Relaxed point defects in LaAl3O6 (C2/c)

Each is one defect in a periodic cell, named by the atoms that it adds and removes. Nearby atoms may have rearranged, and its site needn't be the most stable one. Unless it was free, the lattice is the bulk crystal's, which may come from another functional.

La in place of one O atom (Al24La9O47, charge +2, atomic moments summing to 0.5 μB), loosely relaxed in r2SCAN:
80
Lattice="-10.7816 0 0.0191 -3.0125 8.8883 5.4527 3.0125 8.8883 -5.4527" pbc="T T T"
O -4.502 8.323 -4.984
Al -0.718 8.427 -4.566
O -7.161 8.167 -4.452
Al -8.475 7.088 -4.063
La 2.283 10.505 -4.14
O 0.865 8.04 -3.878
Al -5.645 8.428 -3.611
O -1.714 8.246 -3.034
O 0.27 11.083 -3.039
O -5.038 7.046 -2.703
O -2.915 10.744 -2.657
O -8.218 6.307 -2.53
O -0.679 13.72 -2.447
O -0.48 5.008 -2.276
O -6.353 9.421 -2.245
Al -7.68 4.768 -1.755
O -3.217 5.042 -1.819
Al -2.186 9.434 -1.783
Al -7.551 13.83 -1.776
La 0.322 7.226 -1.599
O -3.158 14.267 -1.529
La -4.634 2.585 -1.411
Al -4.555 6.006 -1.393
Al 0.761 10.655 -1.43
La -4.389 11.987 -1.216
O -5.93 14.209 -1.193
Al -7.53 10.275 -1.07
O -6.068 5.164 -1.012
O -0.597 9.57 -0.988
Al -1.688 4.859 -0.944
Al -1.575 13.741 -0.856
La -7.009 7.489 -0.792
O -6.431 11.429 -0.403
O -8.708 5.056 -0.334
O -3.262 9.55 -0.32
O -6.575 1.975 -0.168
O -8.486 14.011 -0.208
O -1.179 6.284 -0.082
O -10.148 11.76 -0.071
O -4.398 7.012 0.029
O -0.739 14.985 -0.028
O -4.611 16.115 -0.008
O -9.638 2.5 0.153
O -2.052 3.679 0.323
O -2.261 12.598 0.314
O -7.619 9.274 0.503
O -4.766 3.607 0.894
O -10.025 8.005 0.926
Al -3.621 8.337 0.922
Al -9.211 12.829 0.949
Al -9.061 3.937 0.998
O -4.869 12.8 1.111
La -6.334 15.005 1.146
Al -6.217 2.689 1.327
La -0.87 10.504 1.28
Al -6.225 11.681 1.303
Al -11.459 7.101 1.367
Al -3.197 3.686 1.695
La -5.626 5.799 1.684
O -2.048 8.154 1.682
O -7.459 3.828 1.821
Al -8.575 8.505 1.8
O -7.713 12.443 1.812
Al -3.267 12.781 1.835
O -10.261 3.838 2.324
O -7.601 7.106 2.314
O -4.653 8.135 2.414
O -10.352 12.603 2.358
O -5.833 10.675 2.645
O -2.597 11.378 2.602
O -11.281 6.338 2.897
O -8.986 9.402 3.228
Al -5.15 9.394 3.601
O -11.69 9.55 3.708
Al -7.625 6.408 3.933
La -13.006 7.346 4.079
Al -13.013 10.618 4.114
O -3.62 9.613 4.454
Al -10.163 9.404 4.558
O -6.297 9.541 5.011

La in place of one O atom (Al24La9O47, charge +4, atomic moments summing to 0.4 μB), loosely relaxed in r2SCAN:
80
Lattice="-10.7816 0 0.0191 -3.0125 8.8883 5.4527 3.0125 8.8883 -5.4527" pbc="T T T"
O -7.24 8.022 -4.568
Al -0.727 8.395 -4.526
Al 2.169 7.024 -4.129
La 2.071 10.252 -4.079
Al -5.688 8.102 -3.751
O 0.842 8.122 -3.747
O -1.739 8.265 -3.005
O -4.705 6.924 -2.934
O 0.376 11.338 -2.866
O -8.33 6.342 -2.559
O -2.661 10.893 -2.517
O -0.712 5.073 -2.397
O -6.029 9.276 -2.439
Al -7.502 5.005 -1.85
Al -2.139 9.451 -1.718
O -8.705 9.572 -1.652
O -3.44 13.882 -1.738
La -4.739 2.927 -1.504
O -3.256 5.106 -1.518
La 0.689 7.487 -1.409
La -4.657 11.485 -1.386
Al -4.754 14.991 -1.367
Al -4.582 6.257 -1.34
Al -10.024 10.692 -1.309
O -6.017 5.342 -0.967
Al -7.088 9.281 -0.97
Al -1.855 13.727 -0.953
O -0.608 9.658 -0.877
O -6.272 14.224 -0.912
Al -7.75 15.138 -0.878
Al -1.646 4.99 -0.826
O -8.539 4.367 -0.614
O -3.383 9.565 -0.412
O -3.331 0.744 -0.278
O -6.396 10.62 -0.09
O -1.371 15.199 -0.15
O -7.581 16.81 -0.061
O -6.542 1.844 0.018
Al -8.195 2.749 0
O -9.074 14.46 0.005
O -4.403 15.951 0.023
O -0.837 6.31 0.052
O -9.75 11.662 0.06
O -4.274 7.05 0.156
O -9.94 2.464 0.306
O -7.466 8.112 0.343
O -2.047 12.646 0.432
O -1.779 3.937 0.604
O -4.687 3.722 0.874
O -4.761 12.588 0.899
Al -9.064 12.985 0.949
Al -3.763 8.51 0.951
O -10.172 8.316 1.074
Al -6.168 11.603 1.291
La -6.036 6.125 1.39
Al -0.811 7.4 1.425
La -11.481 10.761 1.426
Al -5.989 2.736 1.456
La -9.899 4.721 1.518
O -7.646 3.416 1.643
O -7.45 12.738 1.629
La -5.746 14.829 1.647
Al -3.16 3.895 1.791
Al -8.56 8.285 1.762
O -2.19 8.382 1.786
Al -3.241 12.761 1.781
O -4.896 8.269 2.403
O -10.015 12.672 2.445
O -8.151 6.702 2.475
O -2.685 11.367 2.615
O -5.938 10.869 2.839
O -11.327 6.447 2.905
O -3.755 5.037 3.055
O -8.832 9.407 3.137
Al -5.339 9.472 3.683
La -2.808 7.187 3.906
O -11.49 10.233 4.01
Al -2.441 10.636 4.124
Al -10.002 9.323 4.439
O -3.726 9.524 4.425

Al in place of one O atom (Al25La8O47, charge +1), loosely relaxed in r2SCAN:
80
Lattice="-10.7816 0 0.0191 -3.0125 8.8883 5.4527 3.0125 8.8883 -5.4527" pbc="T T T"
O -4.387 8.25 -5.04
O -7.129 8.082 -4.518
Al -0.665 8.343 -4.463
Al 2.243 7.082 -4.178
La -8.385 10.232 -3.963
O 0.92 8.108 -3.667
Al -5.572 8.329 -3.683
O -1.805 8.269 -3.067
O 0.414 11.196 -3.003
O -8.117 6.256 -2.746
O -4.854 7.07 -2.72
O -2.852 10.805 -2.616
O -6.13 9.525 -2.449
O -0.479 5.093 -2.317
O -0.59 13.803 -2.296
Al -7.412 4.949 -1.877
Al -2.212 9.408 -1.765
O -3.185 5.141 -1.702
O -3.323 13.925 -1.694
O -8.699 9.544 -1.601
La -4.751 2.779 -1.456
Al 0.708 10.621 -1.394
La -4.63 11.642 -1.36
Al -7.793 13.771 -1.412
Al -4.539 6.168 -1.296
La -9.795 7.178 -1.277
Al -4.666 14.999 -1.322
O -5.898 5.126 -1.022
Al -1.619 5.104 -0.95
Al -7.082 9.384 -0.897
O -0.697 9.693 -0.905
Al -1.736 13.806 -0.922
O -6.132 14.103 -0.935
O -8.506 5.073 -0.534
O -3.438 9.491 -0.421
O -3.309 0.606 -0.308
O -1.034 6.56 -0.193
O -1.197 15.323 -0.246
O -6.504 1.936 -0.142
O -8.861 14.262 -0.081
O -6.333 10.679 -0.017
O -9.753 11.57 0.026
O -4.316 15.828 0.146
O -9.609 2.366 0.206
O -4.31 6.922 0.225
O -7.463 8.163 0.355
O -1.965 12.739 0.468
Al -9.008 3.953 0.689
O -1.872 4.18 0.652
O -4.728 3.657 0.932
Al -3.769 8.41 0.955
O -4.675 12.608 0.988
Al -9.077 12.853 0.979
O -10.112 8.232 1.065
Al -6.158 2.713 1.344
Al -0.79 7.357 1.311
La -6.165 6.026 1.369
La -11.466 10.627 1.401
Al -6.061 11.63 1.397
La -6.118 15.058 1.414
O -7.46 12.65 1.648
O -7.562 3.724 1.709
Al -11.168 4.603 1.666
O -2.178 8.293 1.724
Al -3.238 3.811 1.838
Al -8.532 8.35 1.83
Al -3.138 12.817 1.839
O -4.847 8.289 2.405
O -10.064 12.55 2.444
O -11.408 6.165 2.653
O -7.902 6.956 2.652
O -2.484 11.435 2.686
O -5.826 10.86 2.917
O -8.909 9.505 3.133
Al -5.23 9.429 3.727
O -11.636 9.492 3.714
La -2.411 7.251 3.991
Al -12.992 10.531 4.137
Al -10.074 9.373 4.533
O -3.629 9.57 4.488

Al in place of one O atom (Al25La8O47, charge +3), loosely relaxed in r2SCAN:
80
Lattice="-10.7816 0 0.0191 -3.0125 8.8883 5.4527 3.0125 8.8883 -5.4527" pbc="T T T"
O -4.297 8.5 -4.985
Al -0.666 8.243 -4.461
O -7.101 8.291 -4.522
Al -8.445 7.281 -4.054
O 0.917 8.238 -3.651
Al -5.556 8.54 -3.706
O -1.733 8.089 -3.012
O 0.315 11.457 -2.881
O -4.925 7.205 -2.784
O -2.7 10.65 -2.667
O -8.132 6.51 -2.556
O -6.002 9.741 -2.397
O -0.493 5.075 -2.301
Al -7.051 11.316 -2.082
Al -7.481 5.077 -1.841
O -3.271 5.201 -1.827
Al -2.056 9.299 -1.77
O -8.394 10.007 -1.8
O -3.246 14.031 -1.778
Al -7.666 13.817 -1.583
La -4.846 3.007 -1.504
Al -4.581 6.279 -1.388
La 0.687 7.146 -1.374
Al 0.779 10.694 -1.419
Al -4.629 15.027 -1.34
La -4.068 11.738 -1.062
Al -1.731 4.992 -0.981
O -5.946 5.274 -1.014
O -0.455 9.511 -1.024
O -6.054 14.105 -0.955
Al -7.004 9.272 -0.872
Al -1.677 13.959 -0.95
O -8.546 4.886 -0.468
O -3.308 0.548 -0.305
O -3.136 9.534 -0.302
O -6.392 10.874 -0.29
O -6.957 2.309 -0.159
O -8.787 14.179 -0.215
O -1.125 6.391 -0.147
O -1.044 15.303 -0.064
O -4.28 7.022 0.109
O -9.796 11.522 0.089
O -9.907 2.441 0.19
O -4.254 15.719 0.188
O -2.202 3.842 0.303
O -2.147 12.742 0.289
Al -8.496 3.412 0.412
O -7.519 8.269 0.406
Al -9.143 12.894 0.941
La -1.291 1.606 0.952
O -4.881 3.731 0.974
Al -3.63 8.366 0.975
O -10.144 8.092 1.089
O -4.718 12.526 1.128
Al -6.192 11.625 1.306
La -6.207 15.065 1.344
Al -6.193 2.691 1.438
La -6.081 6.175 1.38
Al -11.536 7.077 1.396
La -11.45 10.411 1.41
O -7.529 12.684 1.621
Al -3.3 3.986 1.752
O -2.097 8.133 1.788
Al -3.131 12.84 1.844
Al -8.606 8.407 1.883
O -7.705 3.477 1.984
O -4.894 8.25 2.264
O -10.111 12.733 2.424
O -2.397 11.457 2.594
O -7.802 7.144 2.74
O -6.181 10.679 2.745
O -11.314 6.093 2.772
O -3.631 5.165 3.041
O -9.075 9.653 3.12
Al -5.396 9.351 3.56
O -11.747 9.527 3.772
La -2.261 7.217 4.068
Al -2.338 10.56 4.055
O -3.794 9.642 4.249
Al -10.181 9.554 4.53

Al in place of one O atom (Al25La8O47, charge +5), loosely relaxed in r2SCAN:
80
Lattice="-10.7816 0 0.0191 -3.0125 8.8883 5.4527 3.0125 8.8883 -5.4527" pbc="T T T"
O -4.473 8.324 -5.012
O -7.282 8.202 -4.445
Al -0.76 8.255 -4.404
La 1.836 10.177 -4.24
Al 2.218 7.058 -4.016
Al -5.66 8.292 -3.655
O 0.828 8.067 -3.633
O -1.831 8.208 -2.951
O -5.199 6.75 -2.95
O 0.779 11.742 -2.818
O -0.873 5.22 -2.655
O -2.615 10.794 -2.513
O -8.279 6.404 -2.446
O -5.822 9.401 -2.292
O -8.584 9.759 -1.831
Al -7.663 4.991 -1.722
Al -2.034 9.395 -1.665
La -4.937 2.909 -1.565
O -3.439 5.249 -1.559
O -3.298 14.032 -1.621
Al -7.652 13.907 -1.547
Al -4.889 6.226 -1.339
Al -9.886 10.845 -1.339
Al -4.686 15.035 -1.317
Al -1.773 5.135 -1.171
La -9.761 7.675 -1.161
La -4.412 11.629 -1.201
Al -7.036 9.498 -0.989
O -0.409 9.706 -1.017
Al -1.699 13.79 -0.96
O -6.058 13.98 -0.998
O -6.193 5.168 -0.765
O -8.885 14.195 -0.394
O -8.87 4.726 -0.327
O -6.513 10.98 -0.276
O -3.23 0.564 -0.195
O -0.563 6.094 -0.198
O -2.966 9.5 -0.1
O -1.04 15.128 -0.052
O -6.911 2.168 -0.022
O -4.599 7.205 0.035
O -9.754 11.613 0.178
O -4.461 15.845 0.164
O -1.687 3.99 0.287
O -7.719 8.453 0.326
O -2.091 12.601 0.315
O -9.967 2.697 0.391
Al -8.254 3.272 0.508
Al -10.641 4.492 0.495
O -4.519 3.483 0.808
Al -3.635 8.266 0.99
O -4.735 12.398 1.024
Al -9.141 13.026 0.987
O -10.227 8.123 1.322
La -0.781 10.651 1.35
Al -6.252 11.607 1.298
Al -11.411 6.889 1.398
Al -5.92 2.698 1.473
La -6.137 14.986 1.507
La -6.006 6.116 1.581
Al -3.087 4.023 1.696
O -2.176 7.523 1.73
O -7.525 12.772 1.658
Al -3.217 12.867 1.742
O -7.35 3.703 1.902
Al -8.584 8.464 1.924
O -10.859 5.306 2.182
O -4.681 8.227 2.502
O -10.135 12.76 2.48
O -7.818 7.105 2.706
O -6.23 10.648 2.745
O -2.358 11.783 2.806
O -3.767 5.136 2.928
O -9.056 9.608 3.254
Al -5.375 9.434 3.655
O -11.827 9.659 3.82
La -2.583 7.412 4.056
Al -2.359 10.752 4.152
O -3.762 9.78 4.349
Al -10.242 9.449 4.583

Al in place of one O atom (Al25La8O47, charge -1), loosely relaxed in r2SCAN:
80
Lattice="-10.7816 0 0.0191 -3.0125 8.8883 5.4527 3.0125 8.8883 -5.4527" pbc="T T T"
O -4.329 8.182 -4.891
O -7.11 8.12 -4.528
Al -0.657 8.355 -4.489
Al 2.278 7.085 -4.236
La -8.328 10.25 -3.941
O 0.949 8.134 -3.764
Al -5.565 8.255 -3.636
O -1.712 8.29 -3.031
O 0.419 11.176 -3.006
O -8.135 6.272 -2.777
O -4.876 7.016 -2.619
O -2.965 10.737 -2.65
O -6.138 9.493 -2.454
O -0.557 5.018 -2.341
Al -7.478 4.975 -1.847
O -3.221 5.05 -1.657
Al -2.216 9.417 -1.743
La -4.893 2.633 -1.564
O -8.71 9.542 -1.569
O -3.384 13.892 -1.644
La -4.752 11.701 -1.475
La -9.974 7.185 -1.388
Al 0.717 10.654 -1.382
Al -7.777 14.495 -1.373
Al -4.661 15.034 -1.27
Al -4.57 6.07 -1.226
O -5.989 5.119 -0.922
Al -1.641 5.091 -0.895
Al -7.08 9.358 -0.901
O -0.712 9.776 -0.888
Al -1.747 13.797 -0.946
O -6.113 14.134 -0.894
O -8.673 5.087 -0.584
O -3.425 9.392 -0.418
O -1.131 6.635 -0.278
O -1.145 15.311 -0.313
O -6.505 1.641 -0.211
O -6.398 10.746 -0.117
O -9.763 11.634 0.017
O -8.837 14.423 0.056
O -9.763 2.567 0.157
O -4.288 15.781 0.228
O -4.23 6.79 0.296
O -7.314 8.162 0.375
O -1.946 12.777 0.461
O -1.853 4.097 0.651
O -4.731 3.424 0.807
Al -9.091 4.069 0.767
O -10.012 8.078 0.893
Al -3.593 8.288 0.94
O -4.69 12.571 0.934
Al -9.078 12.926 0.955
Al -6.209 2.533 1.229
Al -6.098 11.625 1.33
La -6.051 5.925 1.477
Al -11.342 7.055 1.473
La -11.364 10.492 1.481
La -6.108 15.016 1.502
O -7.515 3.701 1.572
O -7.47 12.658 1.635
Al -3.282 3.727 1.746
O -1.98 8.181 1.686
Al -8.492 8.285 1.747
Al -3.154 12.788 1.775
Al -11.257 4.547 1.932
O -4.619 8.249 2.453
O -10.048 12.594 2.458
O -2.522 11.376 2.567
O -7.742 7.036 2.713
O -5.92 10.743 2.792
O -9.043 9.523 2.916
O -3.854 4.85 2.976
O -10.712 7.336 3.515
Al -5.236 9.412 3.678
O -11.748 9.63 3.816
La -2.413 7.477 3.922
Al -2.299 10.678 4.108
Al -10.18 9.019 4.4
O -3.699 9.691 4.513
O -6.408 9.412 5.024

Al in place of one O atom (Al25La8O47, charge +2, atomic moments summing to 0.4 μB), loosely relaxed in r2SCAN:
80
Lattice="-10.7816 0 0.0191 -3.0125 8.8883 5.4527 3.0125 8.8883 -5.4527" pbc="T T T"
O -4.386 8.253 -5.051
O -7.14 8.08 -4.536
Al -0.664 8.327 -4.459
Al 2.261 7.065 -4.157
La -8.431 10.233 -4.002
O 0.922 8.089 -3.664
Al -5.582 8.337 -3.702
O -1.796 8.229 -3.046
O 0.443 11.22 -2.951
O -8.121 6.286 -2.683
O -4.892 7.054 -2.748
O -2.791 10.803 -2.613
O -6.121 9.536 -2.472
O -0.496 5.138 -2.325
O -0.6 13.825 -2.335
Al -7.453 4.937 -1.835
Al -2.198 9.395 -1.768
O -3.194 5.183 -1.696
O -3.311 13.942 -1.698
O -8.684 9.537 -1.612
La -4.777 2.77 -1.458
Al -7.769 13.896 -1.463
Al 0.712 10.584 -1.368
Al -4.583 6.176 -1.313
La -9.781 7.214 -1.285
La -4.548 11.648 -1.308
Al -4.659 15.007 -1.333
Al -1.637 5.045 -0.978
O -5.931 5.128 -0.993
O -6.115 14.082 -0.967
Al -7.055 9.399 -0.919
O -0.673 9.611 -0.897
Al -1.729 13.785 -0.935
O -8.573 5.038 -0.488
O -3.427 9.502 -0.424
O -3.285 0.609 -0.285
O -1.181 15.267 -0.206
O -6.551 1.957 -0.148
O -6.353 10.745 -0.07
O -8.858 14.249 -0.129
O -9.764 11.574 0.023
O -0.796 6.218 0.095
O -4.327 15.831 0.139
O -9.649 2.375 0.219
O -4.305 6.931 0.201
O -7.41 8.195 0.36
O -2.018 12.696 0.433
O -1.897 4.055 0.591
Al -8.975 3.891 0.76
O -4.732 3.636 0.919
Al -3.77 8.413 0.94
O -4.708 12.637 1.02
Al -9.089 12.87 0.967
O -10.068 8.264 1.055
Al -6.153 2.691 1.35
Al -11.236 4.802 1.45
La -6.13 6.025 1.396
Al -11.505 7.414 1.396
La -11.493 10.68 1.395
Al -6.099 11.644 1.381
La -6.139 15.062 1.408
O -2.161 8.281 1.665
O -7.488 12.665 1.67
O -7.548 3.696 1.763
Al -3.253 3.782 1.832
Al -8.483 8.379 1.825
Al -3.16 12.839 1.837
O -4.798 8.261 2.431
O -10.106 12.587 2.425
O -7.898 6.957 2.637
O -11.384 6.189 2.699
O -2.493 11.479 2.706
O -5.871 10.824 2.879
O -8.897 9.504 3.147
Al -5.24 9.431 3.722
O -11.648 9.504 3.691
La -2.501 7.29 3.976
Al -12.995 10.549 4.138
Al -10.086 9.378 4.525
O -3.634 9.584 4.469

Al in place of one O atom (Al25La8O47, charge +4, atomic moments summing to 0.4 μB), loosely relaxed in r2SCAN:
80
Lattice="-10.7816 0 0.0191 -3.0125 8.8883 5.4527 3.0125 8.8883 -5.4527" pbc="T T T"
O -4.443 8.351 -4.987
O -7.261 8.197 -4.446
Al -0.741 8.266 -4.39
La 1.885 10.177 -4.212
Al 2.228 7.062 -4.036
Al -5.648 8.299 -3.656
O 0.847 8.079 -3.627
O -5.173 6.772 -2.938
O -1.816 8.211 -2.94
O 0.664 11.636 -2.846
O -0.826 5.21 -2.6
O -8.277 6.403 -2.466
O -2.657 10.793 -2.53
O -5.846 9.419 -2.306
O -8.583 9.746 -1.792
Al -7.652 4.994 -1.747
Al -2.057 9.409 -1.67
La -4.941 2.904 -1.575
O -3.428 5.25 -1.557
O -3.317 14.025 -1.633
Al -7.698 14.327 -1.562
Al -4.877 6.225 -1.338
Al -9.902 10.818 -1.336
Al -4.688 15.048 -1.294
La -9.818 7.628 -1.169
La -4.467 11.635 -1.225
Al -1.769 5.144 -1.135
Al -7.033 9.446 -0.966
O -0.439 9.693 -1.003
Al -1.709 13.8 -0.968
O -6.113 14.089 -0.944
O -6.189 5.173 -0.778
O -8.87 4.712 -0.382
O -8.924 14.209 -0.328
O -3.23 0.568 -0.184
O -6.417 10.841 -0.17
O -0.594 6.096 -0.129
O -3.02 9.538 -0.13
O -1.071 15.152 -0.072
O -6.914 2.162 -0.043
O -4.604 7.213 0.028
O -9.756 11.573 0.184
O -4.406 15.83 0.196
O -1.702 3.957 0.288
O -7.694 8.361 0.324
O -2.085 12.614 0.313
O -9.96 2.683 0.351
Al -8.259 3.271 0.472
Al -10.641 4.476 0.487
O -4.542 3.492 0.791
Al -3.647 8.291 0.977
O -4.747 12.483 1.002
Al -9.13 12.995 0.969
O -10.214 8.125 1.27
La -0.783 10.605 1.339
Al -6.212 11.614 1.334
Al -5.938 2.701 1.454
Al -11.38 6.866 1.547
La -6.132 14.974 1.498
La -6.033 6.145 1.57
Al -3.1 3.991 1.687
O -2.173 7.586 1.68
O -7.519 12.746 1.663
Al -3.211 12.879 1.734
O -7.365 3.708 1.871
Al -8.592 8.443 1.908
O -10.749 5.175 2.134
O -4.717 8.25 2.472
O -10.125 12.745 2.476
O -7.807 7.123 2.731
O -6.163 10.709 2.81
O -2.395 11.732 2.763
O -3.77 5.116 2.916
O -9.045 9.605 3.234
Al -5.36 9.431 3.676
O -11.815 9.671 3.808
La -2.542 7.393 4.035
Al -2.365 10.737 4.134
O -3.754 9.76 4.368
Al -10.237 9.425 4.561
